Relaxed crystal structures

In7Ga24SbP32 (P-43m), relaxed in r2SCANh:
{"group": "P-43m", "cell": {"a": 11.139}, "sites": [["Sb", "1a", 0, 0, 0], ["In", "3d", 0.5, 0, 0], ["In", "3c", 0, 0.5, 0.5], ["In", "1b", 0.5, 0.5, 0.5], ["Ga", "12i", 0.2519, 0.2519, -0.0003], ["Ga", "12i", 0.2501, 0.2501, 0.4999], ["P", "4e", 0.1378, 0.1378, 0.1378], ["P", "4e", 0.63, 0.63, 0.63], ["P", "12i", 0.1302, 0.1302, 0.6298], ["P", "12i", 0.6293, 0.6293, 0.1302]]}

AuIn7Ga24P32 (P-42m), relaxed in r2SCANh:
{"group": "P-42m", "cell": {"a": 11.133, "c": 11.006}, "sites": [["Au", "1a", 0, 0, 0], ["In", "1b", 0.5, 0.5, 0.5], ["In", "1c", 0, 0, 0.5], ["In", "1d", 0.5, 0.5, 0], ["In", "2e", 0.5, 0, 0], ["In", "2f", 0.5, 0, 0.5], ["Ga", "4n", 0.252, 0.252, -0.0005], ["Ga", "8o", 0.2472, 0.0008, 0.2441], ["Ga", "4n", 0.2485, 0.2485, 0.501], ["Ga", "8o", 0.2498, 0.4996, 0.2511], ["P", "4n", 0.1285, 0.1285, 0.1179], ["P", "4n", 0.6305, 0.6305, 0.6293], ["P", "4n", 0.1288, 0.1288, 0.633], ["P", "8o", 0.6292, 0.1308, 0.1302], ["P", "4n", 0.6291, 0.6291, 0.1312], ["P", "8o", 0.1294, 0.632, 0.631]]}

ReIn7Ga24P32 (P-43m), relaxed in r2SCANh:
{"group": "P-43m", "cell": {"a": 11.08}, "sites": [["Re", "1a", 0, 0, 0], ["In", "3d", 0.5, 0, 0], ["In", "3c", 0, 0.5, 0.5], ["In", "1b", 0.5, 0.5, 0.5], ["Ga", "12i", 0.2477, 0.2477, -0.001], ["Ga", "12i", 0.2499, 0.2499, 0.4997], ["P", "4e", 0.1195, 0.1195, 0.1195], ["P", "4e", 0.6301, 0.6301, 0.6301], ["P", "12i", 0.1302, 0.1302, 0.6298], ["P", "12i", 0.6315, 0.6315, 0.1296]]}

In8Ga24BiP31 (R3m), relaxed in r2SCANh:
{"group": "R3m", "cell": {"a": 15.79, "c": 19.319}, "sites": [["Bi", "3a", 0, 0, 0.1293], ["In", "3a", 0, 0, -0.0123], ["In", "3a", 0, 0, 0.5001], ["In", "9b", -0.1665, 0.1665, 0.1667], ["In", "9b", 0.1675, -0.1675, 0.3343], ["Ga", "9b", 0.0915, -0.0915, 0.17], ["Ga", "9b", 0.2494, -0.2494, 0.4991], ["Ga", "9b", -0.0835, 0.0835, 0.3333], ["Ga", "9b", 0.0833, -0.0833, 0.6669], ["Ga", "18c", -0.083, 0.3331, 0.3331], ["Ga", "18c", -0.2497, -0.002, 0.5], ["P", "3a", 0, 0, 0.6302], ["P", "9b", -0.1666, 0.1666, 0.2967], ["P", "9b", 0.1666, -0.1666, 0.4634], ["P", "9b", 0.0812, -0.0812, 0.2919], ["P", "9b", -0.0865, 0.0865, 0.4567], ["P", "9b", 0.2452, -0.2452, 0.6214], ["P", "9b", 0.08, -0.08, 0.7901], ["P", "18c", -0.0827, 0.3264, 0.4567], ["P", "18c", -0.253, -0.0069, 0.6234]]}

In8Ga24BiP31 (R3m), relaxed in HSEsol:
{"group": "R3m", "cell": {"a": 15.71, "c": 19.222}, "sites": [["Bi", "3a", 0, 0, 0.1294], ["In", "3a", 0, 0, -0.0121], ["In", "3a", 0, 0, 0.5], ["In", "9b", -0.1665, 0.1665, 0.1667], ["In", "9b", 0.1675, -0.1675, 0.3343], ["Ga", "9b", 0.0915, -0.0915, 0.1699], ["Ga", "9b", 0.2494, -0.2494, 0.499], ["Ga", "9b", -0.0834, 0.0834, 0.3333], ["Ga", "9b", 0.0833, -0.0833, 0.6669], ["Ga", "18c", -0.0831, 0.3331, 0.3331], ["Ga", "18c", -0.2497, -0.0019, 0.5], ["P", "3a", 0, 0, 0.6301], ["P", "9b", -0.1666, 0.1666, 0.2965], ["P", "9b", 0.1666, -0.1666, 0.4633], ["P", "9b", 0.0812, -0.0812, 0.2919], ["P", "9b", -0.0864, 0.0864, 0.4567], ["P", "9b", 0.2453, -0.2453, 0.6214], ["P", "9b", 0.0801, -0.0801, 0.7901], ["P", "18c", -0.0826, 0.3266, 0.4566], ["P", "18c", -0.253, -0.0067, 0.6234]]}

IrIn8Ga24P31 (R3m), relaxed in r2SCANh:
{"group": "R3m", "cell": {"a": 15.73, "c": 19.249}, "sites": [["Ir", "3a", 0, 0, 0.1356], ["In", "3a", 0, 0, 0.0031], ["In", "3a", 0, 0, 0.5], ["In", "9b", -0.1667, 0.1667, 0.1667], ["In", "9b", 0.1667, -0.1667, 0.3333], ["Ga", "9b", 0.0858, -0.0858, 0.1666], ["Ga", "9b", 0.2502, -0.2502, 0.5003], ["Ga", "9b", -0.0835, 0.0835, 0.3333], ["Ga", "9b", 0.0833, -0.0833, 0.6667], ["Ga", "18c", -0.0833, 0.3335, 0.333], ["Ga", "18c", -0.2498, -0.0005, 0.5001], ["P", "3a", 0, 0, 0.63], ["P", "9b", -0.1667, 0.1667, 0.2967], ["P", "9b", 0.1668, -0.1668, 0.4635], ["P", "9b", 0.0798, -0.0798, 0.2902], ["P", "9b", -0.0867, 0.0867, 0.4566], ["P", "9b", 0.2468, -0.2468, 0.6236], ["P", "9b", 0.0799, -0.0799, 0.79], ["P", "18c", -0.0852, 0.327, 0.4562], ["P", "18c", -0.2532, -0.0067, 0.6233]]}

In8Ga24P31N (P1), relaxed in r2SCANh:
{"group": "P1", "cell": {"a": 11.05, "b": 12.359, "c": 12.36, "alpha": 66.37, "beta": 89.94, "gamma": 63.4}, "sites": [["N", "1a", 0.0983, 0.0656, 0.1313], ["In", "1a", 0.011, 0.0075, 0.0146], ["In", "1a", 0.5002, -0.0008, -0.0004], ["In", "1a", 0.75, 0.5016, -0.0004], ["In", "1a", 0.2481, 0.4961, 0.0008], ["In", "1a", 0.1249, 0.7486, 0.5023], ["In", "1a", 0.6201, 0.7523, 0.4962], ["In", "1a", 0.8751, 0.2492, 0.4958], ["In", "1a", 0.3773, 0.2501, 0.501], ["Ga", "1a", 0.1216, 0.2255, 0.0185], ["Ga", "1a", 0.6264, 0.25, 0.0002], ["Ga", "1a", 0.8759, 0.7537, -0.0001], ["Ga", "1a", 0.3745, 0.7495, 0], ["Ga", "1a", 0.2494, 0.0016, 0.4998], ["Ga", "1a", 0.7545, -0.001, 0.4973], ["Ga", "1a", -0.0007, 0.4993, 0.4998], ["Ga", "1a", 0.4962, 0.505, 0.4974], ["Ga", "1a", 0.2838, 0.901, 0.2349], ["Ga", "1a", 0.8142, 0.8749, 0.25], ["Ga", "1a", 0.0614, 0.3766, 0.2503], ["Ga", "1a", 0.5683, 0.3708, 0.2493], ["Ga", "1a", 0.4365, 0.6254, 0.7503], ["Ga", "1a", 0.9387, 0.6194, 0.753], ["Ga", "1a", 0.1882, 0.1237, 0.7512], ["Ga", "1a", 0.6902, 0.1254, 0.7512], ["Ga", "1a", 0.96, 0.1174, 0.2348], ["Ga", "1a", 0.4367, 0.1252, 0.2503], ["Ga", "1a", 0.6811, 0.6296, 0.2494], ["Ga", "1a", 0.1891, 0.625, 0.2502], ["Ga", "1a", 0.0612, 0.8758, 0.7533], ["Ga", "1a", 0.5643, 0.8752, 0.7483], ["Ga", "1a", 0.8124, 0.3746, 0.7496], ["Ga", "1a", 0.3102, 0.3721, 0.7546], ["P", "1a", 0.5977, 0.0649, 0.1301], ["P", "1a", 0.8449, 0.5696, 0.13], ["P", "1a", 0.35, 0.5608, 0.13], ["P", "1a", 0.2212, 0.8166, 0.6318], ["P", "1a", 0.7242, 0.8131, 0.6278], ["P", "1a", 0.9726, 0.3133, 0.6285], ["P", "1a", 0.472, 0.3166, 0.6323], ["P", "1a", 0.971, 0.8095, 0.1294], ["P", "1a", 0.457, 0.811, 0.1298], ["P", "1a", 0.7278, 0.2991, 0.1298], ["P", "1a", 0.2139, 0.3001, 0.131], ["P", "1a", 0.0923, 0.5528, 0.6313], ["P", "1a", 0.5915, 0.5554, 0.6298], ["P", "1a", 0.8427, 0.0548, 0.6295], ["P", "1a", 0.3431, 0.0552, 0.6302], ["P", "1a", 0.7787, 0.1921, 0.8743], ["P", "1a", 0.2675, 0.1914, 0.8766], ["P", "1a", 0.5222, 0.6961, 0.8692], ["P", "1a", 0.0214, 0.6943, 0.8703], ["P", "1a", 0.9032, 0.9475, 0.364], ["P", "1a", 0.3902, 0.9485, 0.3652], ["P", "1a", 0.6457, 0.446, 0.369], ["P", "1a", 0.1484, 0.4453, 0.3702], ["P", "1a", 0.1606, 0.9366, 0.8751], ["P", "1a", 0.6628, 0.9362, 0.8687], ["P", "1a", 0.9167, 0.4253, 0.8757], ["P", "1a", 0.4127, 0.434, 0.8708], ["P", "1a", 0.2825, 0.6944, 0.3647], ["P", "1a", 0.7868, 0.6859, 0.3691], ["P", "1a", 0.0387, 0.1837, 0.3646], ["P", "1a", 0.5395, 0.1833, 0.3702]]}

TcIn7Ga24P32 (P-43m), relaxed in r2SCANh:
{"group": "P-43m", "cell": {"a": 11.078}, "sites": [["Tc", "1a", 0, 0, 0], ["In", "3d", 0.5, 0, 0], ["In", "3c", 0, 0.5, 0.5], ["In", "1b", 0.5, 0.5, 0.5], ["Ga", "12i", 0.2474, 0.2474, -0.0009], ["Ga", "12i", 0.2499, 0.2499, 0.4997], ["P", "4e", 0.1196, 0.1196, 0.1196], ["P", "4e", 0.6301, 0.6301, 0.6301], ["P", "12i", 0.1302, 0.1302, 0.6299], ["P", "12i", 0.6316, 0.6316, 0.1295]]}

In8Ga24BiP31 (Cm), relaxed in r2SCANh:
{"group": "Cm", "cell": {"a": 15.783, "b": 15.78, "c": 11.167, "beta": 90}, "sites": [["In", "2a", 0, 0, 0], ["In", "2a", 0.0002, 0, 0.499], ["In", "2a", 0.2498, 0, 0.4992], ["In", "2a", 0.5002, 0, 0.9997], ["In", "4b", 0.2499, 0.252, 0.5003], ["In", "4b", 0.2507, 0.2488, 0.0019], ["Ga", "2a", 0.2502, 0, 0.9996], ["Ga", "2a", 0.4898, 0, 0.4882], ["Ga", "2a", 0.75, 0, 0.0002], ["Ga", "2a", 0.7602, 0, 0.4873], ["Ga", "4b", 0.1238, 0.124, 0.7528], ["Ga", "4b", 0.124, 0.1266, 0.2474], ["Ga", "4b", 0.124, 0.3639, 0.7597], ["Ga", "4b", 0.1239, 0.3766, 0.2514], ["Ga", "4b", 0.375, 0.3748, 0.7499], ["Ga", "4b", 0.3758, 0.1258, 0.2477], ["Ga", "4b", 0.3762, 0.3741, 0.2479], ["Ga", "4b", 0.3772, 0.1253, 0.7499], ["Ga", "4b", 0.499, 0.2509, 0.002], ["Ga", "4b", 0.4996, 0.2481, 0.5004], ["Bi", "2a", 0.6245, 0, 0.623], ["P", "2a", 0.1242, 0, 0.6378], ["P", "2a", 0.1301, 0, 0.1298], ["P", "2a", 0.3699, 0, 0.1295], ["P", "2a", 0.38, 0, 0.6301], ["P", "2a", 0.63, 0, 0.1297], ["P", "2a", 0.8703, 0, 0.1299], ["P", "2a", 0.8716, 0, 0.6297], ["P", "4b", 0.0003, 0.1313, 0.3698], ["P", "4b", 0.119, 0.2516, 0.1299], ["P", "4b", 0.1198, 0.246, 0.6303], ["P", "4b", 0.2497, 0.127, 0.3618], ["P", "4b", 0.2508, 0.1195, 0.8691], ["P", "4b", 0.251, 0.3785, 0.8724], ["P", "4b", 0.252, 0.3791, 0.3655], ["P", "4b", 0.3799, 0.2499, 0.63], ["P", "4b", 0.3809, 0.25, 0.1299], ["P", "4b", 0.4978, 0.1248, 0.3731], ["P", "4b", 0.4989, 0.1325, 0.8746], ["P", "4b", 0.4992, 0.3696, 0.8715]]}

In8Ga24BiP31 (P1), relaxed in r2SCANh:
{"group": "P1", "cell": {"a": 11.145, "b": 11.146, "c": 11.17, "alpha": 90.02, "beta": 90.05, "gamma": 90.05}, "sites": [["In", "1a", 0, 0, 0], ["In", "1a", 0.0012, 0.0025, 0.498], ["In", "1a", 0.2468, 0.5018, 0.2474], ["In", "1a", 0.2585, 0.5137, 0.7588], ["In", "1a", 0.5006, 0.2484, 0.7473], ["In", "1a", 0.5035, 0.2473, 0.2451], ["In", "1a", 0.7454, 0.7505, 0.4967], ["In", "1a", 0.7467, 0.7481, 0.9975], ["Ga", "1a", 0.001, 0.7483, 0.7483], ["Ga", "1a", 0.0013, 0.75, 0.246], ["Ga", "1a", 0.2463, 0.2473, 0.9975], ["Ga", "1a", 0.2511, 0.7528, 0.4979], ["Ga", "1a", 0.251, 0.7534, 0.999], ["Ga", "1a", 0.2514, 0.996, 0.2449], ["Ga", "1a", 0.2507, 0.9971, 0.7469], ["Ga", "1a", 0.2604, 0.2353, 0.4844], ["Ga", "1a", 0.4967, 0.7521, 0.2466], ["Ga", "1a", 0.4967, 0.9979, 0.9977], ["Ga", "1a", 0.4985, 0.7534, 0.7468], ["Ga", "1a", 0.4991, 0.9955, 0.4979], ["Ga", "1a", 0.5023, 0.5027, 0.4964], ["Ga", "1a", 0.5025, 0.5026, 0.9985], ["Ga", "1a", 0.7445, 0.001, 0.7487], ["Ga", "1a", 0.7465, 0.0026, 0.2484], ["Ga", "1a", 0.7488, 0.2523, 0.9998], ["Ga", "1a", 0.7494, 0.4984, 0.2453], ["Ga", "1a", 0.7504, 0.4981, 0.7469], ["Ga", "1a", 0.7506, 0.2525, 0.4985], ["Ga", "1a", 0.9854, 0.5109, 0.4869], ["Ga", "1a", 0.9855, 0.241, 0.7602], ["Ga", "1a", 0.9968, 0.2526, 0.2466], ["Ga", "1a", 0.9967, 0.498, 0.9986], ["Bi", "1a", 0.1185, 0.3676, 0.6153], ["P", "1a", 0.1171, 0.3681, 0.1156], ["P", "1a", 0.1165, 0.6347, 0.8853], ["P", "1a", 0.1173, 0.6355, 0.3785], ["P", "1a", 0.1301, 0.1276, 0.8665], ["P", "1a", 0.1304, 0.868, 0.6292], ["P", "1a", 0.1308, 0.1278, 0.3587], ["P", "1a", 0.1312, 0.868, 0.1287], ["P", "1a", 0.3674, 0.1178, 0.1155], ["P", "1a", 0.3711, 0.1139, 0.6155], ["P", "1a", 0.3743, 0.8748, 0.372], ["P", "1a", 0.3742, 0.8747, 0.8723], ["P", "1a", 0.3769, 0.3743, 0.89], ["P", "1a", 0.3784, 0.3749, 0.382], ["P", "1a", 0.3807, 0.6319, 0.1156], ["P", "1a", 0.3842, 0.6349, 0.6146], ["P", "1a", 0.6171, 0.6185, 0.8629], ["P", "1a", 0.6171, 0.8821, 0.1292], ["P", "1a", 0.6176, 0.6192, 0.3621], ["P", "1a", 0.6177, 0.8816, 0.6297], ["P", "1a", 0.6298, 0.1186, 0.8825], ["P", "1a", 0.6304, 0.382, 0.6157], ["P", "1a", 0.6307, 0.1183, 0.3825], ["P", "1a", 0.6306, 0.3826, 0.1156], ["P", "1a", 0.8635, 0.1285, 0.6301], ["P", "1a", 0.8664, 0.1319, 0.1296], ["P", "1a", 0.87, 0.3751, 0.8763], ["P", "1a", 0.8705, 0.3758, 0.3695], ["P", "1a", 0.8734, 0.8752, 0.859], ["P", "1a", 0.8742, 0.8758, 0.3582], ["P", "1a", 0.877, 0.6222, 0.6293], ["P", "1a", 0.8806, 0.6188, 0.1292]]}
